Relaxed point defects in Ti8C2N (C2/m)

Each is one defect in a periodic cell, named by the atoms that it adds and removes. Nearby atoms may have rearranged, and its site needn't be the most stable one. Unless it was free, the lattice is the bulk crystal's, which may come from another functional.

Sb in place of one Ti atom (C12N6SbTi47), relaxed in r2SCAN:
66
Lattice="9.5002 0 0.0091 -4.6342 -3.5409 -9.074 0.1159 7.0819 -9.0695" pbc="T T T"
Ti -0.786 3.507 -17.016
C 1.288 3.548 -17.008
Ti 3.307 3.545 -16.966
Ti -2.939 3.418 -14.784
C -0.897 3.547 -14.774
Ti -0.773 1.462 -14.711
Ti 3.889 2.065 -14.682
Ti 1.218 3.564 -14.734
N 0.171 0.007 -13.599
N 4.915 3.536 -13.599
C -3.52 -0.006 -12.452
Ti 3.882 -0.046 -12.451
Ti 1.199 1.465 -12.526
Ti 5.859 2.07 -12.499
Ti -0.887 3.489 -12.504
C 1.222 3.538 -12.475
Ti 5.938 5.012 -12.532
Ti 1.129 5.615 -12.513
Ti -1.486 0.056 -12.417
Ti 3.259 3.603 -12.425
Ti 6.504 3.448 -10.257
Ti 8.491 5.54 -10.251
Ti 1.815 -0.085 -10.246
C 3.854 -0.025 -10.172
Ti 5.934 0.012 -10.215
Ti -0.81 1.438 -10.18
C -0.954 3.483 -10.229
Ti 1.148 3.54 -10.224
Ti 3.87 5.022 -10.168
Ti 3.941 -2.116 -10.142
Ti -0.858 -1.448 -10.133
Ti 3.839 2.075 -10.14
N -0.026 6.831 -9.186
N 0.164 0.009 -9.062
N 4.833 3.571 -9.088
Ti 1.105 -1.454 -7.967
Ti 1.175 1.473 -7.992
Ti 5.793 2.171 -7.955
Ti 5.876 5.019 -8.002
Ti 1.016 5.584 -7.994
Sb -3.429 -1.958 -7.851
Ti 3.84 -0.006 -7.927
Ti -1.473 0.198 -7.868
C 5.984 0.198 -7.877
Ti -0.95 3.468 -7.935
C 1.153 3.539 -7.939
Ti 3.191 3.634 -7.879
Ti 3.862 -2.097 -5.653
Ti 1.737 -0.069 -5.716
C 3.78 -0.01 -5.692
Ti 6.466 3.484 -5.71
C 8.503 3.535 -5.656
Ti 1.104 3.576 -5.651
Ti -0.947 -1.456 -5.61
Ti 5.867 0.085 -5.599
Ti -0.868 1.467 -5.611
Ti 3.783 2.078 -5.589
N 0.071 -0.007 -4.534
Ti 3.745 -0.016 -3.395
C 5.85 0.009 -3.378
Ti 7.893 0.096 -3.353
Ti 1.078 1.455 -3.436
Ti 5.746 2.092 -3.418
Ti 1.6 -0.05 -1.165
C 3.656 0.026 -1.119
Ti 5.771 0.033 -1.141

Sb in place of one C atom (C11N6SbTi48), relaxed in r2SCAN:
66
Lattice="9.5002 0 0.0091 -4.6342 -3.5409 -9.074 0.1159 7.0819 -9.0695" pbc="T T T"
Ti -0.779 3.599 -17.277
C 1.307 3.544 -17.003
Ti 3.376 3.585 -16.915
Ti 5.906 4.1 -15.072
Ti -0.693 0.995 -14.81
Ti 3.871 2.1 -14.689
Ti 1.346 3.506 -14.735
Sb -1.321 3.337 -14.648
N 4.818 3.555 -13.571
Ti 6.063 2.114 -12.69
C -3.481 0.04 -12.466
Ti 3.917 0.051 -12.459
Ti 1.132 1.453 -12.512
Ti 5.873 4.997 -12.512
Ti 1.185 5.594 -12.543
Ti -1.443 -0.058 -12.417
C 1.22 3.516 -12.404
Ti 3.256 3.425 -12.335
Ti -0.827 3.601 -12.107
Ti 6.523 3.567 -10.268
Ti 3.865 -2.063 -10.182
Ti -0.837 -1.447 -10.191
C 3.838 0.006 -10.214
Ti 5.942 0.04 -10.217
Ti 1.803 0.08 -10.242
Ti 3.941 2.075 -10.154
Ti -0.872 1.465 -10.122
Ti 1.206 3.534 -10.115
C -0.922 3.55 -10.053
Ti 3.883 5 -10.147
Ti -0.848 5.637 -10.086
N 0.129 0 -9.077
N 4.899 3.558 -9.078
Ti -3.601 -2.017 -8.229
Ti 1.096 -1.465 -7.988
Ti 1.062 1.467 -7.969
Ti 5.884 2.094 -7.966
Ti 5.851 5.019 -7.954
Ti -1.53 -0.01 -7.883
Ti 3.831 -0.002 -7.939
C 5.931 0.053 -7.943
Ti 3.245 3.348 -7.91
Ti -0.904 3.567 -7.894
C 1.215 3.568 -7.872
Ti 1.191 5.669 -7.934
Ti -0.875 -1.239 -5.666
Ti 5.863 -0.053 -5.663
C 3.75 -0.014 -5.665
Ti 1.717 0.124 -5.736
Ti 1.143 3.442 -5.651
Ti 6.542 3.513 -5.702
Ti -0.953 1.506 -5.59
Ti 3.861 1.983 -5.596
C 8.553 3.569 -5.648
Ti 3.529 -2.037 -5.472
N 0.096 0.054 -4.504
N 4.909 3.4 -4.466
Ti 3.778 0.023 -3.381
C 5.889 -0.03 -3.398
Ti 1.046 1.488 -3.436
Ti 5.903 2.04 -3.395
Ti 7.932 -0.082 -3.322
Ti 1.667 -0.025 -1.245
C 3.717 0.007 -1.227
Ti 5.841 -0.023 -1.147
N 0.024 -0.003 -0.037

Sb in place of one N atom (C12N5SbTi48, net moment 0.2 μB), relaxed in r2SCAN:
66
Lattice="9.5002 0 0.0091 -4.6342 -3.5409 -9.074 0.1159 7.0819 -9.0695" pbc="T T T"
Ti -0.745 3.441 -16.951
C 1.334 3.54 -16.955
Ti 3.347 3.7 -17.001
Ti -2.912 3.338 -14.787
Ti -0.747 1.439 -14.699
Ti 3.884 2.082 -14.704
C -0.878 3.52 -14.739
Ti 1.23 3.59 -14.715
N 4.91 3.544 -13.618
Ti 1.164 1.49 -12.583
Ti 6.043 4.993 -12.6
Ti 3.835 0.032 -12.488
Ti 5.816 2.101 -12.474
Ti -0.884 3.456 -12.489
C 1.214 3.563 -12.452
Ti 1.085 5.605 -12.476
C -3.565 0.027 -12.43
Ti -1.512 0.121 -12.396
Ti 3.262 3.652 -12.411
Ti 1.634 0.287 -10.258
Ti 4.438 4.952 -10.321
Ti 3.105 -1.707 -10.162
Ti 5.809 0.052 -10.165
C 3.729 0.179 -10.19
Ti 6.566 3.321 -10.225
Ti 1.102 3.407 -10.184
C -0.938 3.452 -10.206
Ti -0.959 -1.538 -10.114
Ti -0.901 1.396 -10.125
Ti 3.867 2.18 -10.11
Ti 8.43 5.462 -10.127
Ti 2.305 5.92 -10.104
N 0.048 -0.028 -9.028
N 4.943 3.535 -8.995
Ti 1.06 -1.447 -7.987
Ti 3.781 0.007 -7.88
C 5.876 0.03 -7.906
Ti 1.095 1.487 -7.923
Ti 5.784 2.093 -7.89
Ti -0.954 3.458 -7.894
C 1.155 3.566 -7.894
Ti 3.199 3.767 -7.933
Ti 5.998 5.003 -7.942
Ti 0.95 5.61 -7.913
Ti -3.417 -1.959 -7.771
Ti -1.568 0.119 -7.833
Ti 3.911 -2.094 -5.693
Ti 1.703 -0.147 -5.693
C 3.736 -0.015 -5.66
Ti 6.457 3.423 -5.671
Ti -0.982 -1.476 -5.56
Ti 5.852 0.072 -5.637
Ti -0.881 1.472 -5.59
Ti 3.74 2.068 -5.585
C 8.484 3.548 -5.649
Ti 1.093 3.604 -5.646
N 0.057 0.028 -4.479
N 4.781 3.509 -4.51
Ti 1.187 1.533 -3.56
Ti 3.788 -0.087 -3.427
C 5.879 -0.002 -3.396
Ti 5.734 2.082 -3.374
Ti 7.896 0.119 -3.294
C 3.826 -0.04 -1.122
Ti 5.839 -0.028 -1.108
Sb 0.476 0.668 -1.108
